Relaxed surfaces of MnGeN2 (I-42d)

Miller indices refer to the conventional cell with roughly a = 4.7 Å, c = 8.7 Å. A slab's termination, or an adsorbate's site, needn't be the most stable one. Unless it was free, the lattice is the bulk crystal's, which may come from another functional.

A (112) slab (8 Ge, 8 Mn and 16 N atoms, net moment 2 μB), relaxed in r2SCAN with the first 16 atoms held:
32
Lattice="5.4334 0 0 0 6.5873 0 0 0 22.9" pbc="T T F"
N 0.662 1.781 9.76
N 3.379 6.453 9.76
N 3.217 3.428 9.973
N 0.5 4.806 9.973
Mn 1.44 0 10.521
Mn 4.157 1.647 10.521
Ge 1.44 3.294 10.521
Ge 4.157 4.94 10.521
N 1.382 3.16 12.379
N 4.099 5.074 12.379
N 1.22 0.134 12.592
N 3.937 1.513 12.592
Ge 4.877 0 13.14
Ge 2.16 1.647 13.14
Mn 4.877 3.294 13.14
Mn 2.16 4.94 13.14
N 5.252 0.044 7.508
N 2.542 1.617 7.516
N 5.156 3.212 7.508
N 2.632 4.92 7.493
Ge 3.413 0 7.886
Ge 0.686 1.642 7.887
Mn 3.37 3.344 7.952
Mn 0.607 4.906 7.965
N 2.096 1.766 14.989
N 4.8 6.451 15.007
N 4.629 3.406 15.166
N 1.953 4.798 15.233
Mn 2.833 6.554 15.548
Mn 0.167 1.668 15.563
Ge 0.159 4.894 15.787
Ge 2.862 3.23 16.08

A (101) slab (12 Ge, 12 Mn and 24 N atoms), relaxed in r2SCAN:
48
Lattice="4.6579 0 0 0 9.8179 0 0 0 26.581" pbc="T T F"
Ge 2.453 5.611 7.483
N 1.005 7.005 7.605
Ge 4.195 0.835 7.877
N 1.576 4.101 8.288
N 3.725 8.952 8.339
Mn 2.258 2.575 8.843
Mn 0.044 7.507 8.76
N 0.981 1.146 9.242
N 3.418 6.137 9.203
Mn 0.068 4.546 9.586
Mn 2.305 9.484 9.589
N 1.141 7.891 10.346
N 3.474 2.968 10.368
Ge 2.363 6.48 10.697
Ge 4.651 1.555 10.773
N 1.351 5.007 11.228
N 3.647 0.074 11.267
Ge 2.314 3.509 11.757
Ge 4.636 8.402 11.754
N 1.149 2.1 12.124
N 3.474 6.997 12.108
Mn 2.303 0.491 12.777
Mn 4.656 5.409 12.768
N 3.3 3.906 13.293
N 0.971 8.79 13.289
Mn 4.632 2.387 13.805
Mn 2.327 7.287 13.814
N 3.478 0.778 14.457
N 1.145 5.699 14.474
Ge 2.307 4.295 14.828
Ge 4.643 9.187 14.825
N 1.318 2.804 15.315
N 3.68 7.689 15.354
Ge 2.322 1.323 15.809
Ge 0.034 6.216 15.885
N 3.47 4.805 16.235
N 1.145 9.729 16.213
Mn 4.634 3.212 16.993
Mn 2.397 8.151 16.995
N 3.31 1.733 17.34
N 1.089 6.56 17.379
Mn 4.587 0.303 17.739
Mn 2.373 5.19 17.822
N 1.396 3.744 18.243
N 3.905 8.595 18.294
Ge 1.866 2.043 18.705
N 3.334 5.691 18.977
Ge 0.124 7.085 19.098

A (213) slab (14 Ge, 14 Mn and 28 N atoms, net moment 0.1 μB), relaxed in r2SCAN with the first 19 atoms held:
56
Lattice="5.4334 0 0 1.9965 10.2222 0 0 0 25.8165" pbc="T T F"
Ge 4.157 3.433 11.08
N 6.096 6.941 11.223
Mn 1.44 5.025 11.502
Mn 4.157 6.617 11.924
N 3.217 8.478 11.851
N 5.933 9.811 12.204
Ge 6.874 8.208 12.346
N 1.382 1.235 12.42
Ge 4.157 9.8 12.768
N 4.099 3.086 12.911
Mn 4.877 1.17 13.19
N 1.22 4.624 13.539
Mn 2.16 2.762 13.612
N 3.937 5.956 13.892
Ge 4.877 4.354 14.034
N 6.816 7.603 14.108
Ge 2.16 5.945 14.456
N 4.099 9.454 14.599
Mn 4.877 7.537 14.878
Ge 5.515 9.785 7.309
N 2.403 1.224 7.469
Ge 0.505 0.991 7.815
N 5.015 2.653 7.785
N 2.601 4.158 8.17
Mn 3.299 2.565 8.251
Mn 6.09 4.069 8.524
N 5.212 5.819 8.561
N 2.504 7.226 8.863
Ge 3.43 5.66 8.99
N 5.384 8.912 9.01
Ge 6.167 7.207 9.32
N 0.615 0.491 9.637
Mn 3.438 8.799 9.758
N 3.207 2.097 10.112
Mn 4.1 0.16 10.232
N 5.935 3.427 10.506
Ge 1.402 1.804 10.662
N 3.38 5.076 10.806
N 4.671 0.747 15.164
Mn 2.171 9.09 15.35
N 1.947 2.118 15.567
Ge 2.905 0.511 15.688
N 4.818 3.728 15.812
Ge 5.606 2.06 16.124
N 2.111 5.581 16.292
Mn 2.882 3.697 16.626
Mn 5.584 5.331 16.818
N 4.719 7.16 16.914
N 1.975 8.451 17.345
Ge 2.938 6.838 17.465
N 4.889 10.185 17.483
N 5.389 1.514 17.878
Mn 2.961 10.03 18.086
Ge 5.623 8.413 18.182
Mn 3.729 1.389 18.44
N 2.877 2.731 18.4

A (111) slab (14 Ge, 14 Mn and 28 N atoms, net moment 2 μB), relaxed in r2SCAN with the first 21 atoms held:
56
Lattice="6.5873 0 0 -3.2936 9.249 0 0 0 24.7925" pbc="T T F"
N 1.781 7.019 10.468
Mn 0 8.076 10.728
Ge 3.294 8.076 10.728
N 0.134 4.509 10.987
N 3.16 4.413 11.238
Mn -1.647 5.471 11.497
Ge 1.647 5.471 11.497
N 4.806 1.903 11.757
N 1.781 1.808 12.007
Mn 0 2.865 12.267
Ge 3.294 2.865 12.267
N 3.428 8.547 12.526
N -0.134 8.451 12.776
Ge 1.647 0.26 13.036
Mn 4.94 0.26 13.036
N 1.513 5.941 13.295
N -1.513 5.846 13.546
Ge 0 6.903 13.805
Mn 3.294 6.903 13.805
N 3.428 3.336 14.065
N -0.134 3.24 14.315
N 1.631 8.331 7.365
N -1.545 8.257 7.537
Mn 3.283 8.936 7.836
Ge 0.068 8.94 7.919
N 3.335 5.767 8.186
N -0.066 5.718 8.28
Mn 1.691 6.537 8.488
Ge -1.659 6.586 8.458
N 1.602 3.241 8.857
N 5.025 3.12 8.992
Ge 0.014 4.08 9.148
Mn 3.241 4.012 9.217
N 3.397 0.578 9.507
N 6.428 0.386 9.635
Mn 1.611 1.554 9.925
Ge 4.935 1.552 9.928
N -1.76 7.158 10.282
Mn 1.668 4.318 14.645
Ge 4.937 4.28 14.565
N 1.525 0.735 14.846
N 5.065 0.641 15.098
Ge 0.004 1.702 15.362
Mn 3.294 1.687 15.384
N 0.132 7.382 15.617
N 3.197 7.239 15.806
Mn -1.657 8.279 15.982
Ge 1.705 8.327 16.17
N 4.802 4.674 16.396
N 1.748 4.779 16.684
Mn -0.011 5.659 16.714
N 0.085 2.251 17.122
Ge 3.33 5.81 17.222
N 3.204 2.265 17.281
Mn 4.884 2.989 17.327
Ge 1.638 3.154 17.696
